Relaxed structures: PbI2 on HfSe3

In the stack, the two sheets are strained by up to about 3% to share a cell.

The stack (Hf18I20Pb10Se54), relaxed in r2SCAN+rVV10:
102
Lattice="12.2457 0 0 5.2477 14.7828 0 0 0 27.5843" pbc="T T F"
Se 0.526 1.078 6.995
Se 8.429 1.555 6.995
Se 3.832 2.721 6.992
Se 11.733 3.196 6.992
Se 7.137 4.365 6.994
Se 2.795 4.841 6.993
Se 10.442 6.008 6.993
Se 6.094 6.483 6.993
Se 13.746 7.651 6.994
Se 9.403 8.128 6.994
Se 4.802 9.292 6.994
Se 12.704 9.768 6.994
Se 8.109 10.935 6.995
Se 16.01 11.412 6.994
Se 11.412 12.576 6.994
Se 7.068 13.053 6.995
Se 14.717 14.22 6.994
Se 10.372 14.696 6.995
Hf 10.601 1.317 8.616
Hf 1.661 2.96 8.612
Hf 4.964 4.601 8.614
Hf 8.269 6.247 8.613
Hf 11.574 7.888 8.615
Hf 14.877 9.532 8.615
Hf 5.936 11.173 8.616
Hf 9.24 12.815 8.617
Hf 12.544 14.457 8.616
Se 2.828 0.496 9.574
Se 6.131 2.142 9.57
Se 9.436 3.779 9.565
Se 12.742 5.419 9.561
Se 3.798 7.07 9.566
Se 7.103 8.712 9.572
Se 10.408 10.353 9.579
Se 13.709 11.995 9.58
Se 17.015 13.635 9.577
Se 8.948 0.495 10.586
Se 12.256 2.137 10.584
Se 3.311 3.778 10.585
Se 6.617 5.425 10.581
Se 9.922 7.067 10.581
Se 13.224 8.712 10.586
Se 4.282 10.353 10.588
Se 7.587 11.992 10.588
Se 10.893 13.636 10.588
Hf 4.482 1.321 11.543
Hf 7.784 2.962 11.538
Hf 11.093 4.59 11.531
Hf 14.387 6.248 11.53
Hf 5.442 7.9 11.537
Hf 8.753 9.531 11.548
Hf 6.43 14.451 11.545
Hf 12.057 11.173 11.554
Hf 15.362 12.816 11.55
Se 6.664 1.077 13.139
Se 8.917 4.851 13.127
Se 4.323 5.998 13.107
Se 12.199 6.486 13.114
Se 7.613 7.639 13.14
Se 2.312 1.556 13.163
Se 9.952 2.729 13.179
Se 5.617 3.193 13.188
Se 13.264 4.38 13.179
Se 3.272 8.111 13.189
Se 10.919 9.293 13.191
Se 6.586 9.764 13.184
Se 14.226 10.932 13.176
Se 9.881 11.413 13.169
Se 5.281 12.576 13.181
Se 13.195 13.055 13.183
Se 8.607 14.223 13.17
Se 16.509 14.706 13.151
I 5.557 1.167 16.823
I 1.191 2.644 16.819
I 9.072 4.119 16.849
I 4.712 5.599 16.838
I 12.589 7.091 16.833
I 8.219 8.572 16.825
I 3.841 10.044 16.797
I 11.709 11.516 16.8
I 7.324 12.992 16.795
I 15.185 14.47 16.806
Pb 0.31 0.166 18.693
Pb 8.183 1.642 18.703
Pb 3.807 3.123 18.703
Pb 11.687 4.604 18.707
Pb 7.307 6.087 18.709
Pb 2.935 7.569 18.703
Pb 10.807 9.046 18.702
Pb 6.429 10.521 18.693
Pb 14.305 11.994 18.691
Pb 9.928 13.469 18.693
I 2.912 0.645 20.579
I 10.783 2.125 20.58
I 6.411 3.606 20.581
I 2.038 5.088 20.583
I 9.913 6.564 20.583
I 5.541 8.045 20.584
I 13.412 9.521 20.584
I 9.036 10.999 20.582
I 4.662 12.476 20.58
I 12.533 13.948 20.58
